Relaxed point defects in Hg2ZnS3 (Cmc21)

Each is one defect in a periodic cell, named by the atoms that it adds and removes. Nearby atoms may have rearranged, and its site needn't be the most stable one. Unless it was free, the lattice is the bulk crystal's, which may come from another functional.

Cd in place of one Zn atom (CdHg16S24Zn7, charge +2), relaxed in r2SCAN:
48
Lattice="0 7.0347 -6.6259 0 7.0347 6.6259 12.163 0 0" pbc="T T T"
S 1.722 9.293 -4.37
S 12.11 4.549 -4.251
S 5.909 8.003 -4.32
S 9.928 8.06 -4.16
S 4.256 4.716 -4.131
S 7.945 4.784 -4.033
Zn 6.065 5.924 -3.293
Hg 7.851 9.28 -3.285
Hg 4.212 9.555 -3.301
Hg 2.057 5.297 -3.221
Hg 10.127 5.718 -3.113
Cd 11.687 9.2 -2.97
S 12.112 2.489 -1.078
S 6.124 6.055 -0.984
S 4.205 2.287 -0.79
S 1.961 5.81 -0.794
S 4.202 9.308 -0.785
S 7.967 9.319 -0.753
S 7.947 2.259 -0.725
S 1.928 12.833 -0.685
S 10.288 12.785 -0.687
S 10.351 5.723 -0.594
S 12.136 9.515 -0.617
Hg 1.97 1.22 -0.203
Hg 10.177 1.21 -0.068
Zn 0.138 4.561 -0.101
Hg 4.193 11.756 -0.071
Zn 6.056 1.113 -0.022
Hg 4.179 4.708 -0.016
Hg 8.049 4.694 -0.03
Hg 2.074 8.235 0.007
Zn 6.091 8.163 -0.025
Zn 0.042 11.719 0.041
Hg 10.034 8.141 0.08
Hg 8.044 11.733 0.069
S 0.637 4.082 2.192
S 6.128 8.03 2.299
S 7.997 4.69 2.547
S 4.285 4.896 2.525
S 1.893 8.282 2.558
S 10.21 8.302 2.607
Zn 12.14 9.402 3.229
Zn 6.179 5.94 3.293
Hg 4.17 9.286 3.286
Hg 2.138 5.937 3.405
Hg 7.961 9.425 3.363
Hg 9.787 6.059 3.534
S 6.143 6.046 5.623

Cd in place of one Zn atom (CdHg32S48Zn15), relaxed in r2SCAN:
96
Lattice="12.163 -7.0347 0 -12.163 -7.0347 0 0 -7.0347 -13.2519" pbc="T T T"
Hg -8.046 -16.387 -13.248
Hg -4.114 -16.386 -13.248
Hg 4.115 -16.388 -13.247
Hg 8.046 -16.385 -13.249
Hg -1.971 -12.869 -13.249
Hg 1.971 -12.868 -13.247
S -0.003 -16.415 -10.982
S -6.048 -13.084 -10.929
S 6.049 -13.083 -10.929
S 0.002 -9.548 -10.915
S -4.179 -16.336 -10.679
S 4.18 -16.336 -10.678
S -10.121 -12.9 -10.742
S 10.122 -12.902 -10.743
S -1.894 -12.784 -10.684
S 1.895 -12.788 -10.683
S -4.221 -9.313 -10.685
S 4.223 -9.314 -10.683
Cd 0 -18.707 -9.942
Zn -6.065 -15.192 -9.946
Hg -1.999 -15.225 -9.922
Hg 1.995 -15.234 -9.924
Zn 6.067 -15.192 -9.946
Hg 4.11 -11.752 -9.93
Hg -7.992 -11.747 -9.93
Hg -4.112 -11.75 -9.93
Zn 0.003 -11.667 -9.942
Hg 7.994 -11.748 -9.931
Hg -1.993 -8.282 -9.934
Hg 1.995 -8.283 -9.933
S 0.001 -11.55 -7.6
S -6.086 -8.032 -7.605
S 6.087 -8.032 -7.605
S -1.889 -15.324 -7.359
S 1.894 -15.323 -7.361
S -7.963 -11.805 -7.366
S -4.181 -11.808 -7.366
S 4.186 -11.81 -7.365
S 7.969 -11.804 -7.367
S -1.894 -8.294 -7.368
S 1.899 -8.293 -7.368
S 0.002 -4.525 -7.426
Zn 0.004 -16.438 -6.585
Zn -6.071 -12.944 -6.637
Hg -1.966 -12.869 -6.619
Hg 1.968 -12.868 -6.62
Zn 6.078 -12.944 -6.637
Hg -8.051 -9.353 -6.62
Hg -4.12 -9.354 -6.63
Zn 0.003 -9.425 -6.635
Hg 4.122 -9.358 -6.629
Hg 8.052 -9.351 -6.62
Hg -2.008 -5.859 -6.587
Hg 2.013 -5.859 -6.585
S 0.001 -9.55 -4.292
S -6.078 -6.035 -4.296
S 6.081 -6.035 -4.296
S 0.001 -2.497 -4.254
S 1.894 -12.807 -4.051
S -7.967 -9.297 -4.055
S -4.193 -9.295 -4.068
S 4.195 -9.295 -4.067
S 7.969 -9.297 -4.056
S -1.892 -12.808 -4.049
S -1.898 -5.776 -4.025
S 1.901 -5.777 -4.024
Hg -4.117 -11.746 -3.327
Zn 0.002 -11.67 -3.31
Hg 4.119 -11.746 -3.327
Hg -10.176 -8.227 -3.309
Zn -6.078 -8.153 -3.322
Hg -1.976 -8.238 -3.328
Hg 1.978 -8.24 -3.327
Zn 6.081 -8.153 -3.322
Hg 10.178 -8.227 -3.31
Hg -4.12 -4.714 -3.305
Hg 4.123 -4.712 -3.304
Zn 0.002 -4.633 -3.312
S 0 -11.537 -0.965
S -6.082 -8.03 -0.982
S 6.081 -8.03 -0.982
S 0 -4.515 -0.968
S -4.206 -11.793 -0.763
S 4.208 -11.795 -0.762
S -1.911 -8.278 -0.767
S 1.914 -8.278 -0.767
S -10.264 -8.297 -0.747
S 10.267 -8.299 -0.746
S -4.185 -4.766 -0.743
S 4.187 -4.768 -0.742
Hg -1.989 -12.871 -0.052
Zn 0.001 -9.378 -0.06
Hg 1.989 -12.869 -0.05
Zn -6.074 -5.907 -0.017
Zn 6.076 -5.907 -0.017
Zn 0.002 -2.387 -0.01
